Relaxed structures from a DFT study of interstitial Cu at the coherent twin boundary on (111) in BN (F-43m)

They can include metastable forms and reference structures, such as a clean host or a free molecule. Learned potentials proposed many of the starting structures, and made any amorphous part.

A guest at one site (B192CuN192, charge +1), relaxed in r2SCAN:
385
Lattice="7.6573 -4.4209 0 0 8.8419 0 0 0 33.382" pbc="T T T"
N 6.37 -2.208 1.521
N 2.541 0.004 1.521
N 5.094 0.003 1.522
N 7.647 0.002 1.521
N 1.266 2.213 1.522
N 3.818 2.214 1.522
N 6.37 2.213 1.521
N 2.542 4.424 1.522
N 5.094 4.424 1.521
N 7.646 4.424 1.521
N 1.265 6.634 1.522
N 3.817 6.635 1.521
B 7.646 -2.944 2.033
B 3.816 -0.733 2.033
B 6.37 -0.734 2.033
B 2.542 1.478 2.033
B 5.094 1.477 2.033
B 7.646 1.475 2.032
B 1.265 3.687 2.033
B 3.818 3.688 2.034
B 6.369 3.687 2.032
B 2.541 5.898 2.034
B 5.092 5.898 2.032
B 1.265 8.108 2.033
N 7.644 -2.943 3.601
N 3.813 -0.73 3.601
N 6.367 -0.733 3.601
N 2.54 1.479 3.602
N 5.092 1.477 3.603
N 7.644 1.474 3.6
N 1.264 3.688 3.602
N 3.816 3.689 3.603
N 6.367 3.687 3.599
N 2.538 5.899 3.603
N 5.089 5.9 3.6
N 1.263 8.109 3.601
B 5.086 -1.467 4.109
B 7.644 -1.469 4.111
B 1.264 0.742 4.11
B 3.815 0.743 4.113
B 6.367 0.738 4.112
B 7.643 2.946 4.106
B 2.541 2.953 4.113
B 5.091 2.951 4.112
B 1.263 5.16 4.112
B 3.814 5.164 4.112
B 6.365 5.162 4.107
B 2.538 7.374 4.112
N 5.08 -1.463 5.676
N 7.641 -1.467 5.681
N 1.263 0.743 5.68
N 3.814 0.746 5.688
N 6.364 0.738 5.685
N 7.641 2.942 5.671
N 2.541 2.955 5.686
N 5.089 2.952 5.685
N 1.262 5.16 5.685
N 3.812 5.166 5.685
N 6.361 5.163 5.672
N 2.535 7.376 5.687
B 6.351 -2.197 6.176
B 2.54 0.011 6.192
B 5.086 0.006 6.198
B 7.641 0.004 6.195
B 1.265 2.221 6.19
B 3.815 2.219 6.2
B 6.364 2.207 6.187
B 2.54 4.429 6.198
B 5.085 4.429 6.187
B 7.639 4.415 6.165
B 1.26 6.63 6.188
B 3.809 6.641 6.196
N 6.34 -2.19 7.725
N 7.637 4.408 7.713
N 2.541 0.015 7.774
N 5.085 0.007 7.78
N 7.641 0.009 7.774
N 1.264 2.227 7.765
N 3.815 2.221 7.782
N 6.359 2.203 7.762
N 2.541 4.433 7.776
N 5.081 4.429 7.765
N 1.261 6.63 7.762
N 3.806 6.643 7.776
B 7.613 -2.927 8.192
B 6.33 3.662 8.233
B 1.278 8.098 8.234
B 3.812 -0.726 8.301
B 6.362 -0.729 8.287
B 2.54 1.496 8.288
B 5.088 1.472 8.3
B 7.64 1.477 8.293
B 1.264 3.705 8.278
B 3.813 3.694 8.3
B 2.538 5.906 8.295
B 5.074 5.906 8.284
N 7.405 -3.033 9.646
N 1.249 8.092 9.824
N 3.803 -0.72 9.902
N 6.365 -0.74 9.883
N 2.593 1.521 9.901
N 5.106 1.463 9.899
N 7.641 1.475 9.89
N 6.305 3.62 9.855
N 3.826 3.702 9.903
N 1.282 3.759 9.863
N 2.536 5.924 9.895
N 5.037 5.906 9.887
B 7.539 4.339 9.979
B 3.801 -2.194 10.428
B 6.305 -2.219 10.357
B 2.542 0.01 10.424
B 5.094 0 10.428
B 7.636 0.014 10.424
B 3.878 2.225 10.439
B 6.369 2.182 10.428
B 5.084 4.434 10.428
B 2.583 4.487 10.436
B 1.253 6.627 10.419
B 1.575 2.493 10.492
Cu 0.604 1.098 11.161
N 3.849 -2.208 12.001
N 6.411 -2.222 11.989
N 2.565 -0.036 12.037
N 5.109 -0.006 11.999
N 7.649 0.036 11.994
N 3.858 2.214 12.01
N 6.38 2.194 12.004
N 1.378 2.469 12.009
N 5.127 4.42 12.006
N 2.6 4.47 12.01
N 1.284 6.625 11.998
N 7.643 4.312 12.298
B 5.122 -1.475 12.529
B 3.849 0.736 12.547
B 6.378 0.74 12.532
B 5.129 2.944 12.54
B 0.025 3.024 12.538
B 1.295 5.168 12.532
B 3.859 5.176 12.539
B 2.577 7.327 12.542
B 7.653 2.871 12.581
B 2.634 3.002 12.578
B 6.377 5.128 12.616
B 1.311 0.459 12.771
N 6.375 -3.68 14.148
N 5.121 -1.479 14.094
N 3.846 0.732 14.101
N 6.392 0.725 14.098
N 0.021 2.947 14.094
N 5.126 2.943 14.102
N 2.591 2.954 14.119
N 1.292 5.148 14.096
N 3.849 5.158 14.103
N 0.012 7.316 14.149
N 2.567 7.35 14.105
N 1.313 0.732 14.187
B 3.847 -0.745 14.629
B 6.393 -0.742 14.627
B 5.125 1.468 14.631
B 1.3 3.681 14.632
B 3.857 3.686 14.642
B 2.569 5.879 14.633
B 5.112 -2.946 14.65
B 0.003 1.477 14.652
B 2.592 1.479 14.658
B 6.394 3.667 14.654
B 0.012 5.867 14.651
B 1.29 8.054 14.683
N 5.113 -2.948 16.196
N 3.843 -0.744 16.182
N 6.394 -0.745 16.182
N 0.013 1.471 16.194
N 2.577 1.471 16.198
N 5.121 1.467 16.184
N 1.293 3.676 16.185
N 3.85 3.681 16.191
N 6.395 3.674 16.197
N 0.014 5.873 16.198
N 2.566 5.884 16.186
N 1.292 8.086 16.207
B 3.84 -2.217 16.717
B 6.391 -2.214 16.719
B 2.572 -0.008 16.72
B 5.12 -0.007 16.71
B 1.293 2.207 16.718
B 3.849 2.207 16.72
B 6.396 2.198 16.72
B 0.014 4.408 16.718
B 2.568 4.413 16.715
B 5.119 4.417 16.722
B 1.29 6.612 16.726
B 0.011 8.834 16.722
N 3.838 -2.216 18.266
N 6.392 -2.216 18.267
N 0.012 -0.006 18.268
N 2.566 -0.007 18.267
N 5.117 -0.007 18.263
N 1.29 2.204 18.266
N 3.844 2.205 18.268
N 6.393 2.202 18.268
N 0.012 4.41 18.267
N 2.565 4.413 18.265
N 5.117 4.416 18.269
N 1.288 6.62 18.27
B 6.392 -3.69 18.793
B 2.564 -1.481 18.793
B 5.115 -1.479 18.791
B 1.289 0.731 18.792
B 3.842 0.731 18.791
B 6.393 0.728 18.791
B 0.011 2.94 18.793
B 2.565 2.941 18.792
B 5.118 2.941 18.794
B 1.288 5.148 18.793
B 3.84 5.152 18.792
B 0.011 7.36 18.793
N 6.391 -3.689 20.343
N 2.562 -1.479 20.343
N 5.114 -1.479 20.342
N 1.286 0.731 20.342
N 3.839 0.731 20.342
N 6.39 0.73 20.342
N 0.01 2.941 20.343
N 2.562 2.941 20.342
N 5.115 2.942 20.343
N 1.286 5.151 20.343
N 3.838 5.152 20.342
N 0.009 7.362 20.343
B 5.113 -2.952 20.866
B 1.285 -0.742 20.866
B 3.838 -0.742 20.866
B 6.39 -0.743 20.866
B 0.009 1.468 20.866
B 2.562 1.468 20.866
B 5.114 1.468 20.866
B 1.285 3.678 20.867
B 3.838 3.679 20.866
B 6.39 3.679 20.867
B 0.009 5.888 20.866
B 2.561 5.889 20.866
N 5.111 -2.952 22.418
N 1.283 -0.741 22.419
N 3.835 -0.741 22.419
N 6.388 -0.742 22.419
N 0.007 1.469 22.419
N 2.559 1.469 22.418
N 5.112 1.469 22.419
N 1.283 3.679 22.419
N 3.835 3.68 22.419
N 6.388 3.68 22.419
N 0.007 5.89 22.418
N 2.559 5.89 22.419
B 3.835 -2.215 22.94
B 6.387 -2.215 22.94
B 0.006 -0.004 22.94
B 2.558 -0.004 22.94
B 5.111 -0.004 22.94
B 1.282 2.206 22.94
B 3.835 2.206 22.94
B 6.387 2.206 22.94
B 0.006 4.416 22.94
B 2.558 4.416 22.94
B 5.111 4.417 22.94
B 1.282 6.627 22.94
N 6.385 -2.214 24.494
N 2.556 -0.003 24.494
N 5.109 -0.003 24.494
N 1.28 2.207 24.495
N 3.833 2.207 24.494
N 6.385 2.207 24.494
N 0.004 4.417 24.494
N 2.556 4.417 24.495
N 5.109 4.418 24.494
N 1.28 6.628 24.494
N 3.832 6.628 24.494
N 0.004 8.838 24.495
B 5.108 -1.477 25.019
B 1.279 0.734 25.019
B 3.832 0.734 25.019
B 6.384 0.734 25.019
B 0.003 2.944 25.019
B 2.556 2.944 25.019
B 5.108 2.944 25.019
B 1.279 5.155 25.019
B 3.832 5.155 25.019
B 6.384 5.155 25.019
B 0.003 7.365 25.019
B 2.556 7.365 25.019
N 5.106 -1.476 26.588
N 1.277 0.735 26.588
N 3.829 0.735 26.588
N 6.382 0.735 26.588
N 0.001 2.945 26.588
N 2.553 2.945 26.588
N 5.106 2.945 26.588
N 1.277 5.156 26.588
N 3.829 5.156 26.588
N 6.382 5.156 26.588
N 0.001 7.366 26.588
N 2.553 7.366 26.588
B 6.381 -2.212 27.11
B 2.552 -0.002 27.11
B 5.105 -0.002 27.11
B 1.276 2.209 27.11
B 3.829 2.209 27.11
B 6.381 2.209 27.11
B 0 4.419 27.11
B 2.552 4.419 27.11
B 5.105 4.419 27.11
B 1.276 6.63 27.11
B 3.829 6.63 27.11
B 0 8.84 27.11
N 6.379 -2.211 28.668
N 2.55 -0.001 28.668
N 5.103 -0.001 28.668
N 7.655 -0.001 28.668
N 1.274 2.21 28.668
N 3.826 2.21 28.668
N 6.379 2.21 28.668
N 2.55 4.42 28.668
N 5.103 4.42 28.668
N 7.655 4.42 28.668
N 1.274 6.631 28.668
N 3.826 6.631 28.668
B 7.654 -2.948 29.185
B 3.826 -0.737 29.185
B 6.378 -0.737 29.185
B 2.55 1.473 29.185
B 5.102 1.473 29.185
B 7.654 1.473 29.185
B 1.273 3.684 29.185
B 3.826 3.684 29.185
B 6.378 3.684 29.185
B 2.55 5.894 29.185
B 5.102 5.894 29.185
B 1.273 8.104 29.185
N 7.652 -2.947 30.746
N 3.824 -0.736 30.746
N 6.376 -0.737 30.746
N 2.547 1.474 30.746
N 5.1 1.474 30.746
N 7.652 1.474 30.746
N 1.271 3.684 30.746
N 3.824 3.685 30.746
N 6.376 3.684 30.746
N 2.547 5.895 30.746
N 5.1 5.895 30.746
N 1.271 8.105 30.746
B 5.099 -1.473 31.261
B 7.652 -1.473 31.261
B 1.27 0.738 31.261
B 3.823 0.738 31.261
B 6.375 0.737 31.261
B 2.547 2.948 31.261
B 5.099 2.948 31.261
B 7.652 2.948 31.261
B 1.271 5.158 31.261
B 3.823 5.158 31.261
B 6.375 5.158 31.261
B 2.547 7.369 31.261
N 5.097 -1.472 32.824
N 7.649 -1.472 32.824
N 1.268 0.739 32.824
N 3.821 0.739 32.824
N 6.373 0.738 32.824
N 2.545 2.949 32.825
N 5.097 2.949 32.824
N 7.649 2.949 32.824
N 1.268 5.159 32.824
N 3.821 5.16 32.824
N 6.373 5.159 32.824
N 2.544 7.37 32.824
B 6.372 -2.209 33.338
B 2.544 0.002 33.337
B 5.096 0.002 33.338
B 7.649 0.001 33.337
B 1.268 2.212 33.338
B 3.82 2.213 33.338
B 6.372 2.212 33.337
B 2.544 4.423 33.338
B 5.096 4.423 33.337
B 7.649 4.423 33.338
B 1.268 6.633 33.338
B 3.82 6.634 33.338

A guest at one site (B192CuN192, charge +1), relaxed in r2SCAN:
385
Lattice="7.6573 -4.4209 0 0 8.8419 0 0 0 33.382" pbc="T T T"
N 6.38 -2.211 1.534
N 2.552 -0.001 1.534
N 5.104 -0.001 1.534
N 7.656 -0.001 1.534
N 1.275 2.21 1.534
N 3.828 2.21 1.534
N 6.38 2.21 1.534
N 2.551 4.42 1.534
N 5.104 4.42 1.534
N 7.656 4.42 1.534
N 1.275 6.631 1.534
N 3.828 6.631 1.534
B 7.656 -2.948 2.048
B 3.828 -0.737 2.048
B 6.38 -0.738 2.048
B 2.551 1.473 2.048
B 5.104 1.473 2.048
B 7.656 1.473 2.047
B 1.275 3.683 2.048
B 3.828 3.684 2.048
B 6.38 3.683 2.048
B 2.552 5.894 2.048
B 5.104 5.894 2.047
B 1.275 8.105 2.048
N 7.656 -2.948 3.617
N 1.276 -0.737 3.617
N 3.828 -0.737 3.617
N 6.38 -0.738 3.617
N 2.551 1.473 3.617
N 5.103 1.473 3.617
N 7.656 1.473 3.616
N 1.275 3.683 3.617
N 3.827 3.684 3.617
N 6.38 3.684 3.617
N 2.552 5.894 3.617
N 5.104 5.894 3.616
B 2.552 -1.474 4.129
B 5.104 -1.475 4.129
B 7.656 -1.475 4.129
B 1.275 0.736 4.13
B 3.827 0.736 4.13
B 6.38 0.736 4.128
B 2.551 2.947 4.13
B 5.103 2.947 4.129
B 1.275 5.157 4.128
B 3.828 5.157 4.129
B 6.38 5.157 4.129
B -0.001 7.368 4.128
N 5.104 -1.475 5.7
N 7.656 -1.475 5.701
N 1.275 0.737 5.702
N 3.827 0.736 5.702
N 6.379 0.736 5.698
N 2.552 2.947 5.702
N 5.104 2.947 5.701
N 1.275 5.156 5.698
N 3.828 5.158 5.7
N 6.379 5.158 5.7
N 0 7.368 5.698
N 2.552 7.368 5.701
B 6.38 -2.212 6.212
B 2.551 -0.001 6.213
B 5.104 -0.003 6.21
B 7.654 0 6.208
B 1.275 2.21 6.213
B 3.828 2.21 6.213
B 6.382 2.211 6.208
B 2.553 4.421 6.21
B 5.104 4.421 6.212
B 7.654 4.422 6.21
B 1.276 6.629 6.208
B 3.828 6.631 6.212
N 3.829 -2.211 7.787
N 6.38 -2.212 7.787
N 2.549 -0.002 7.789
N 5.105 -0.006 7.782
N 7.653 0.002 7.778
N 1.275 2.213 7.789
N 3.83 2.208 7.789
N 6.384 2.212 7.778
N 2.555 4.423 7.782
N 5.103 4.421 7.787
N 7.652 4.422 7.782
N 1.275 6.627 7.778
B 7.653 -2.946 8.301
B 3.828 -0.741 8.301
B 6.381 -0.74 8.3
B 2.551 1.473 8.298
B 5.118 1.466 8.288
B 7.656 1.473 8.294
B 1.274 3.699 8.288
B 3.831 3.685 8.301
B 6.377 3.685 8.3
B 2.554 5.896 8.3
B 5.104 5.894 8.305
B 1.262 8.096 8.288
N 7.647 -2.939 9.898
N 3.825 -0.749 9.898
N 6.378 -0.74 9.892
N 2.551 1.473 9.897
N 5.141 1.46 9.86
N 7.656 1.473 9.885
N 1.268 3.723 9.86
N 3.839 3.687 9.898
N 6.379 3.687 9.892
N 2.555 5.893 9.892
N 5.104 5.894 9.895
N 1.245 8.079 9.86
B 6.368 -2.209 10.42
B 2.509 -0.097 10.378
B 5.111 -0.007 10.403
B 7.641 0.017 10.409
B 3.932 2.222 10.378
B 6.403 2.214 10.409
B 1.213 2.295 10.378
B 2.553 4.43 10.403
B 5.112 4.43 10.42
B 7.647 4.417 10.403
B 1.267 6.609 10.409
B 3.832 6.619 10.42
N 2.391 -0.261 11.945
N 4.134 2.201 11.945
N 1.13 2.48 11.945
N 6.353 -2.21 11.997
N 5.154 -0.038 11.986
N 7.625 0.035 11.995
Cu 2.551 1.473 11.981
N 6.427 2.219 11.995
N 5.118 4.443 11.997
N 7.599 4.396 11.986
N 2.559 4.483 11.986
N 1.26 6.586 11.995
N 3.841 6.607 11.997
B 6.363 -3.67 12.524
B 5.099 -1.496 12.524
B 7.561 -1.428 12.539
B 6.416 0.759 12.522
B 5.191 3.006 12.539
B 1.237 5.177 12.522
B 3.849 5.164 12.524
B 0.001 7.325 12.522
B 2.559 7.262 12.539
B 1.177 0.401 12.615
B 4.167 0.819 12.615
B 2.31 3.199 12.615
N 6.379 -3.681 14.087
N 5.101 -1.477 14.087
N 7.634 -1.468 14.099
N 1.262 0.691 14.098
N 3.873 0.748 14.098
N 6.387 0.743 14.093
N 2.519 2.981 14.098
N 5.12 2.963 14.099
N 1.266 5.16 14.093
N 3.831 5.156 14.087
N 2.557 7.345 14.099
N 0.002 7.358 14.093
B 7.64 -2.95 14.617
B 3.837 -0.751 14.617
B 6.37 -0.735 14.627
B 2.551 1.473 14.599
B 5.137 1.494 14.647
B 7.656 1.473 14.627
B 1.24 3.701 14.647
B 3.834 3.699 14.617
B 6.387 3.691 14.627
B 2.554 5.884 14.627
B 5.104 5.894 14.62
B 1.277 8.065 14.647
N 7.656 -2.949 16.168
N 3.829 -0.737 16.168
N 6.374 -0.735 16.177
N 2.551 1.473 16.152
N 5.112 1.48 16.182
N 7.656 1.473 16.179
N 1.265 3.687 16.182
N 3.827 3.684 16.168
N 6.385 3.687 16.177
N 2.552 5.888 16.177
N 5.104 5.894 16.171
N 1.277 8.094 16.182
B 6.378 -2.211 16.701
B 2.553 -0.004 16.697
B 5.104 0 16.705
B 7.65 0.002 16.71
B 1.272 2.21 16.697
B 3.829 2.213 16.697
B 6.385 2.214 16.71
B 2.55 4.42 16.705
B 5.105 4.422 16.701
B 1.276 6.624 16.71
B 3.828 6.629 16.701
B 0 8.841 16.705
N 2.552 0.001 18.248
N 1.276 2.208 18.248
N 3.826 2.21 18.248
N 3.828 -2.211 18.251
N 6.38 -2.212 18.251
N 0 0 18.253
N 5.103 0 18.253
N 7.654 0 18.257
N 6.382 2.212 18.257
N 2.551 4.419 18.253
N 5.103 4.421 18.251
N 1.276 6.629 18.257
B 2.552 -1.474 18.779
B 5.104 -1.474 18.78
B 7.656 -1.475 18.779
B 1.276 0.736 18.778
B 3.827 0.737 18.778
B 6.379 0.737 18.783
B 2.551 2.946 18.778
B 5.103 2.947 18.779
B 1.275 5.156 18.783
B 3.828 5.157 18.78
B 6.38 5.157 18.78
B 0 7.368 18.783
N 2.552 -1.474 20.331
N 5.104 -1.474 20.331
N 1.276 0.736 20.33
N 3.827 0.737 20.33
N 6.38 0.736 20.333
N -0.001 2.946 20.331
N 2.551 2.946 20.33
N 5.103 2.947 20.331
N 1.275 5.157 20.333
N 3.828 5.157 20.331
N 6.38 5.157 20.331
N -0.001 7.368 20.333
B 1.276 -0.737 20.858
B 3.828 -0.737 20.857
B 6.38 -0.738 20.858
B -0.001 1.473 20.857
B 2.551 1.473 20.857
B 5.103 1.473 20.858
B 7.656 1.473 20.859
B 1.275 3.683 20.858
B 3.827 3.683 20.857
B 6.38 3.684 20.858
B 2.552 5.894 20.858
B 5.104 5.894 20.857
N 7.656 -2.948 22.41
N 1.276 -0.737 22.411
N 3.828 -0.737 22.41
N 6.38 -0.738 22.411
N 2.551 1.473 22.41
N 5.104 1.473 22.411
N 7.656 1.473 22.411
N 1.275 3.683 22.411
N 3.827 3.684 22.41
N 6.38 3.683 22.411
N 2.552 5.894 22.411
N 5.104 5.894 22.41
B 6.38 -2.211 22.935
B 2.552 0 22.935
B 5.104 -0.001 22.935
B 7.656 -0.001 22.935
B 1.275 2.21 22.935
B 3.827 2.21 22.935
B 6.38 2.21 22.935
B 2.551 4.42 22.935
B 5.104 4.42 22.935
B 7.656 4.42 22.935
B 1.275 6.631 22.935
B 3.828 6.631 22.935
N 6.38 -2.211 24.49
N 2.552 -0.001 24.49
N 5.104 -0.001 24.49
N 7.656 -0.001 24.49
N 1.275 2.21 24.49
N 3.828 2.21 24.49
N 6.38 2.21 24.49
N 2.551 4.42 24.49
N 5.104 4.42 24.49
N 7.656 4.42 24.49
N 1.275 6.631 24.49
N 3.828 6.631 24.49
B 5.104 -1.474 25.017
B 7.656 -1.474 25.017
B 1.275 0.736 25.017
B 3.828 0.736 25.017
B 6.38 0.736 25.017
B 2.551 2.947 25.017
B 5.104 2.947 25.017
B 7.656 2.947 25.017
B 1.275 5.157 25.017
B 3.828 5.157 25.017
B 6.38 5.157 25.017
B 2.551 7.368 25.017
N 5.104 -1.474 26.587
N 7.656 -1.474 26.587
N 1.275 0.736 26.587
N 3.828 0.736 26.587
N 6.38 0.736 26.587
N 2.551 2.947 26.587
N 5.104 2.947 26.587
N 7.656 2.947 26.587
N 1.275 5.157 26.587
N 3.828 5.157 26.587
N 6.38 5.157 26.587
N 2.551 7.368 26.587
B 6.38 -2.211 27.111
B 2.551 -0.001 27.111
B 5.104 -0.001 27.111
B 7.656 -0.001 27.111
B 1.275 2.21 27.111
B 3.828 2.21 27.111
B 6.38 2.21 27.111
B 2.551 4.42 27.111
B 5.104 4.42 27.111
B 7.656 4.42 27.111
B 1.275 6.631 27.111
B 3.828 6.631 27.111
N 6.38 -2.211 28.67
N 2.551 -0.001 28.67
N 5.104 -0.001 28.67
N 7.656 -0.001 28.67
N 1.275 2.21 28.67
N 3.828 2.21 28.67
N 6.38 2.21 28.67
N 2.551 4.42 28.67
N 5.104 4.42 28.67
N 7.656 4.42 28.67
N 1.275 6.631 28.67
N 3.828 6.631 28.67
B 7.656 -2.948 29.189
B 3.828 -0.737 29.189
B 6.38 -0.737 29.189
B 2.551 1.473 29.189
B 5.104 1.473 29.189
B 7.656 1.473 29.189
B 1.275 3.683 29.189
B 3.828 3.683 29.189
B 6.38 3.683 29.189
B 2.551 5.894 29.189
B 5.104 5.894 29.189
B 1.275 8.104 29.189
N 7.656 -2.948 30.751
N 3.828 -0.737 30.751
N 6.38 -0.737 30.751
N 2.551 1.473 30.751
N 5.104 1.473 30.751
N 7.656 1.473 30.751
N 1.275 3.684 30.751
N 3.828 3.683 30.751
N 6.38 3.683 30.751
N 2.551 5.894 30.751
N 5.104 5.894 30.751
N 1.275 8.104 30.751
B 5.104 -1.474 31.269
B 7.656 -1.474 31.269
B 1.275 0.736 31.269
B 3.828 0.736 31.269
B 6.38 0.736 31.269
B 2.551 2.947 31.269
B 5.104 2.947 31.269
B 7.656 2.947 31.269
B 1.275 5.157 31.269
B 3.828 5.157 31.269
B 6.38 5.157 31.269
B 2.551 7.368 31.269
N 5.104 -1.474 32.833
N 7.656 -1.474 32.833
N 1.275 0.736 32.833
N 3.828 0.736 32.833
N 6.38 0.736 32.833
N 2.551 2.947 32.833
N 5.104 2.947 32.833
N 7.656 2.947 32.833
N 1.275 5.157 32.833
N 3.828 5.157 32.833
N 6.38 5.157 32.833
N 2.551 7.368 32.833
B 6.38 -2.211 33.349
B 2.551 -0.001 33.349
B 5.104 -0.001 33.349
B 7.656 -0.001 33.349
B 1.275 2.21 33.349
B 3.828 2.21 33.349
B 6.38 2.21 33.349
B 2.551 4.42 33.349
B 5.104 4.42 33.349
B 7.656 4.42 33.349
B 1.275 6.631 33.349
B 3.828 6.631 33.349
